Relaxed structures: P-3m1 MgCl2(0001) on Pnnm CaBr2(110)

11 cells of MgCl2(0001) on 3 of CaBr2(110), with [5-4-10] along [1-10]; the film is strained by +2.5% and −2.8% in the plane and +0.1% along its normal. The learned potential PET-MAD placed the film on the substrate, for up to three pairs of terminations. DFT then relaxed up to 6 Å on each side of the interface, with the rest of the substrate held and the rest of the film rigid, and the same atoms of each slab alone.

The interface (48 Br, 24 Ca, 88 Cl and 44 Mg atoms), relaxed in r2SCAN+rVV10:
204
Lattice="0 9.5426 0 -12.9992 0 0 0 0 56" pbc="T T F"
Br -8.667 9.337 7.535
Br -4.334 9.337 7.535
Br -0.001 9.337 7.535
Br -10.832 5.943 8.766
Br -6.499 5.943 8.766
Br -2.166 5.943 8.766
Ca -10.834 8.947 9.277
Ca -6.501 8.947 9.277
Ca -2.168 8.947 9.277
Ca -12.998 4.182 9.507
Ca -8.665 4.182 9.507
Ca -4.332 4.182 9.507
Br -10.829 2.339 9.83
Br -6.496 2.339 9.83
Br -2.163 2.339 9.83
Br -8.667 8.627 11.268
Br -4.334 8.627 11.268
Br -0.001 8.627 11.268
Br -8.667 4.705 12.264
Br -4.333 4.705 12.264
Br 0 4.705 12.264
Br -10.833 1.468 13.881
Br -6.5 1.468 13.881
Br -2.167 1.468 13.881
Ca -10.833 4.346 14.125
Ca -6.5 4.346 14.125
Ca -2.167 4.346 14.125
Ca -8.666 9.117 14.125
Ca -4.333 9.117 14.125
Ca 0 9.117 14.125
Br -10.833 7.224 14.369
Br -6.5 7.224 14.369
Br -2.167 7.224 14.369
Br -8.666 4.186 16.028
Br -4.333 4.186 16.028
Br 0 4.186 16.028
Br -8.666 9.49 16.989
Br -4.333 9.49 16.989
Br 0 9.49 16.989
Br -10.833 6.452 18.647
Br -6.5 6.452 18.647
Br -2.167 6.452 18.647
Ca -8.666 4.559 18.892
Ca -4.333 4.559 18.892
Ca 0 4.559 18.892
Ca -10.833 9.33 18.892
Ca -6.5 9.33 18.892
Ca -2.167 9.33 18.892
Br -10.833 2.665 19.136
Br -6.5 2.665 19.136
Br -2.167 2.665 19.136
Br -8.668 9.019 20.781
Br -4.329 9.027 20.789
Br -0.002 9.015 20.784
Br -8.66 5.093 21.694
Br -4.32 5.079 21.707
Br -0.015 5.076 21.703
Br -10.851 1.734 23.303
Br -6.5 1.739 23.28
Br -2.145 1.732 23.35
Ca -10.828 4.701 23.622
Ca -6.499 4.7 23.636
Ca -12.996 9.397 23.581
Ca -8.668 9.44 23.573
Ca -4.332 9.437 23.586
Ca -2.168 4.696 23.671
Br -2.181 7.646 24.305
Br -10.816 7.651 24.289
Br -6.504 7.655 24.271
Br -8.669 4.285 25.336
Br -4.356 4.257 25.356
Br -12.971 4.383 25.365
Cl -11.696 0.437 28.232
Cl -8.132 1.304 28.214
Cl -9.308 7.373 28.217
Cl -4.576 2.151 28.291
Cl -1.074 3.018 28.333
Cl -10.525 3.903 28.284
Cl -6.899 4.788 28.298
Cl -12.864 6.523 28.293
Cl -5.744 8.241 28.256
Cl -2.219 9.11 28.282
Cl -3.363 5.666 28.351
Mg -10.11 1.883 29.614
Mg -6.554 2.747 29.634
Mg -8.918 5.343 29.605
Mg -11.284 7.945 29.616
Mg -7.744 8.814 29.599
Mg -4.197 0.143 29.67
Mg -0.657 1.011 29.677
Mg -3.018 3.614 29.697
Mg -12.476 4.48 29.66
Mg -5.364 6.218 29.675
Mg -1.82 7.088 29.695
Cl -6.202 0.71 31.003
Cl -12.069 2.437 31.027
Cl -8.536 3.31 30.992
Cl -10.876 5.934 31.006
Cl -7.365 6.805 31.001
Cl -0.243 8.536 31.034
Cl -9.719 9.395 30.973
Cl -2.639 1.569 31.058
Cl -4.994 4.178 31.052
Cl -1.424 5.056 31.067
Cl -3.811 7.675 31.055
Cl -11.742 0.386 34.117
Cl -8.197 1.254 34.117
Cl -4.652 2.122 34.117
Cl -1.106 2.989 34.117
Cl -10.56 3.857 34.117
Cl -7.015 4.724 34.117
Cl -3.47 5.592 34.117
Cl -12.924 6.459 34.117
Cl -9.379 7.327 34.117
Cl -5.833 8.194 34.117
Cl -2.288 9.062 34.117
Mg -4.264 0.094 35.486
Mg -0.719 0.962 35.486
Mg -10.173 1.829 35.486
Mg -6.628 2.696 35.486
Mg -3.082 3.564 35.486
Mg -12.536 4.431 35.486
Mg -8.991 5.299 35.486
Mg -5.446 6.167 35.486
Mg -1.901 7.034 35.486
Mg -11.355 7.902 35.486
Mg -7.809 8.769 35.486
Cl -6.241 0.669 36.853
Cl -2.696 1.536 36.853
Cl -12.149 2.404 36.853
Cl -8.604 3.271 36.853
Cl -5.059 4.139 36.853
Cl -1.514 5.006 36.853
Cl -10.968 5.874 36.853
Cl -7.423 6.741 36.853
Cl -3.877 7.609 36.853
Cl -0.332 8.476 36.853
Cl -9.786 9.344 36.853
Cl -11.742 0.386 39.965
Cl -8.197 1.254 39.965
Cl -4.652 2.122 39.965
Cl -1.106 2.989 39.965
Cl -10.56 3.857 39.965
Cl -7.015 4.724 39.965
Cl -3.47 5.592 39.965
Cl -12.924 6.459 39.965
Cl -9.379 7.327 39.965
Cl -5.833 8.194 39.965
Cl -2.288 9.062 39.965
Mg -4.264 0.094 41.333
Mg -0.719 0.962 41.333
Mg -10.173 1.829 41.333
Mg -6.628 2.696 41.333
Mg -3.082 3.564 41.333
Mg -12.536 4.431 41.333
Mg -8.991 5.299 41.333
Mg -5.446 6.167 41.333
Mg -1.901 7.034 41.333
Mg -11.355 7.902 41.333
Mg -7.809 8.769 41.333
Cl -6.241 0.669 42.701
Cl -2.696 1.536 42.701
Cl -12.149 2.404 42.701
Cl -8.604 3.271 42.701
Cl -5.059 4.139 42.701
Cl -1.514 5.006 42.701
Cl -10.968 5.874 42.701
Cl -7.423 6.741 42.701
Cl -3.877 7.609 42.701
Cl -0.332 8.476 42.701
Cl -9.786 9.344 42.701
Cl -11.806 0.343 45.767
Cl -8.261 1.21 45.767
Cl -4.716 2.078 45.767
Cl -1.171 2.945 45.767
Cl -10.624 3.813 45.767
Cl -7.079 4.68 45.767
Cl -3.534 5.548 45.767
Cl -12.988 6.415 45.767
Cl -9.443 7.283 45.767
Cl -5.898 8.15 45.767
Cl -2.352 9.018 45.767
Mg -4.331 0.05 47.133
Mg -0.785 0.917 47.133
Mg -10.239 1.785 47.133
Mg -6.694 2.652 47.133
Mg -3.149 3.52 47.133
Mg -12.603 4.387 47.133
Mg -9.058 5.255 47.133
Mg -5.512 6.122 47.133
Mg -1.967 6.99 47.133
Mg -11.421 7.857 47.133
Mg -7.876 8.725 47.133
Cl -6.304 0.624 48.509
Cl -2.759 1.492 48.509
Cl -12.213 2.359 48.509
Cl -8.668 3.227 48.509
Cl -5.123 4.094 48.509
Cl -1.577 4.962 48.509
Cl -11.031 5.829 48.509
Cl -7.486 6.697 48.509
Cl -3.941 7.564 48.509
Cl -0.396 8.431 48.509
Cl -9.85 9.299 48.509

The strained slab of P-3m1 MgCl2(0001) alone (88 Cl and 44 Mg atoms), relaxed in r2SCAN+rVV10:
132
Lattice="0 9.5426 0 -12.9992 0 0 0 0 33.6" pbc="T T F"
Cl -11.681 0.429 6.691
Cl -8.136 1.297 6.691
Cl -4.591 2.164 6.691
Cl -1.045 3.031 6.691
Cl -10.5 3.898 6.69
Cl -6.954 4.766 6.69
Cl -3.409 5.634 6.691
Cl -12.862 6.501 6.692
Cl -9.318 7.369 6.691
Cl -5.772 8.235 6.69
Cl -2.228 9.104 6.691
Mg -4.204 0.138 8.069
Mg -0.658 1.005 8.069
Mg -10.111 1.873 8.069
Mg -6.567 2.74 8.069
Mg -3.021 3.608 8.069
Mg -12.475 4.475 8.07
Mg -8.93 5.343 8.068
Mg -5.385 6.21 8.069
Mg -1.839 7.078 8.069
Mg -11.293 7.945 8.069
Mg -7.748 8.813 8.068
Cl -6.179 0.71 9.438
Cl -2.634 1.577 9.436
Cl -12.087 2.444 9.437
Cl -8.543 3.313 9.436
Cl -4.997 4.18 9.437
Cl -1.451 5.049 9.437
Cl -10.906 5.914 9.436
Cl -7.361 6.783 9.437
Cl -3.816 7.65 9.436
Cl -0.269 8.517 9.437
Cl -9.723 9.385 9.436
Cl -11.745 0.377 12.518
Cl -8.2 1.245 12.518
Cl -4.654 2.112 12.518
Cl -1.109 2.98 12.518
Cl -10.563 3.847 12.518
Cl -7.018 4.715 12.518
Cl -3.473 5.582 12.518
Cl -12.927 6.45 12.518
Cl -9.382 7.317 12.518
Cl -5.836 8.185 12.518
Cl -2.291 9.052 12.518
Mg -4.267 0.085 13.886
Mg -0.722 0.952 13.886
Mg -10.176 1.82 13.886
Mg -6.631 2.687 13.886
Mg -3.085 3.555 13.886
Mg -12.539 4.422 13.886
Mg -8.994 5.29 13.886
Mg -5.449 6.157 13.886
Mg -1.904 7.025 13.886
Mg -11.358 7.892 13.886
Mg -7.812 8.76 13.886
Cl -6.244 0.659 15.254
Cl -2.699 1.527 15.254
Cl -12.152 2.394 15.254
Cl -8.607 3.262 15.254
Cl -5.062 4.129 15.254
Cl -1.517 4.997 15.254
Cl -10.971 5.864 15.254
Cl -7.426 6.732 15.254
Cl -3.88 7.599 15.254
Cl -0.335 8.467 15.254
Cl -9.789 9.334 15.254
Cl -11.745 0.377 18.365
Cl -8.2 1.245 18.365
Cl -4.654 2.112 18.365
Cl -1.109 2.98 18.365
Cl -10.563 3.847 18.365
Cl -7.018 4.715 18.365
Cl -3.473 5.582 18.365
Cl -12.927 6.45 18.365
Cl -9.382 7.317 18.365
Cl -5.836 8.185 18.365
Cl -2.291 9.052 18.365
Mg -4.267 0.085 19.734
Mg -0.722 0.952 19.734
Mg -10.176 1.82 19.734
Mg -6.631 2.687 19.734
Mg -3.085 3.555 19.734
Mg -12.539 4.422 19.734
Mg -8.994 5.29 19.734
Mg -5.449 6.157 19.734
Mg -1.904 7.025 19.734
Mg -11.358 7.892 19.734
Mg -7.812 8.76 19.734
Cl -6.244 0.659 21.101
Cl -2.699 1.527 21.101
Cl -12.152 2.394 21.101
Cl -8.607 3.262 21.101
Cl -5.062 4.129 21.101
Cl -1.517 4.997 21.101
Cl -10.971 5.864 21.101
Cl -7.426 6.732 21.101
Cl -3.88 7.599 21.101
Cl -0.335 8.467 21.101
Cl -9.789 9.334 21.101
Cl -11.809 0.333 24.167
Cl -8.264 1.201 24.167
Cl -4.719 2.068 24.167
Cl -1.173 2.936 24.167
Cl -10.627 3.803 24.167
Cl -7.082 4.671 24.167
Cl -3.537 5.538 24.167
Cl -12.991 6.406 24.167
Cl -9.446 7.273 24.167
Cl -5.901 8.141 24.167
Cl -2.355 9.008 24.167
Mg -4.334 0.04 25.534
Mg -0.788 0.908 25.534
Mg -10.242 1.775 25.534
Mg -6.697 2.643 25.534
Mg -3.152 3.51 25.534
Mg -12.606 4.378 25.534
Mg -9.061 5.245 25.534
Mg -5.515 6.113 25.534
Mg -1.97 6.98 25.534
Mg -11.424 7.848 25.534
Mg -7.879 8.715 25.534
Cl -6.308 0.615 26.91
Cl -2.762 1.482 26.91
Cl -12.216 2.35 26.91
Cl -8.671 3.217 26.91
Cl -5.126 4.085 26.91
Cl -1.581 4.952 26.91
Cl -11.034 5.82 26.91
Cl -7.489 6.687 26.91
Cl -3.944 7.555 26.91
Cl -0.399 8.422 26.91
Cl -9.853 9.29 26.91
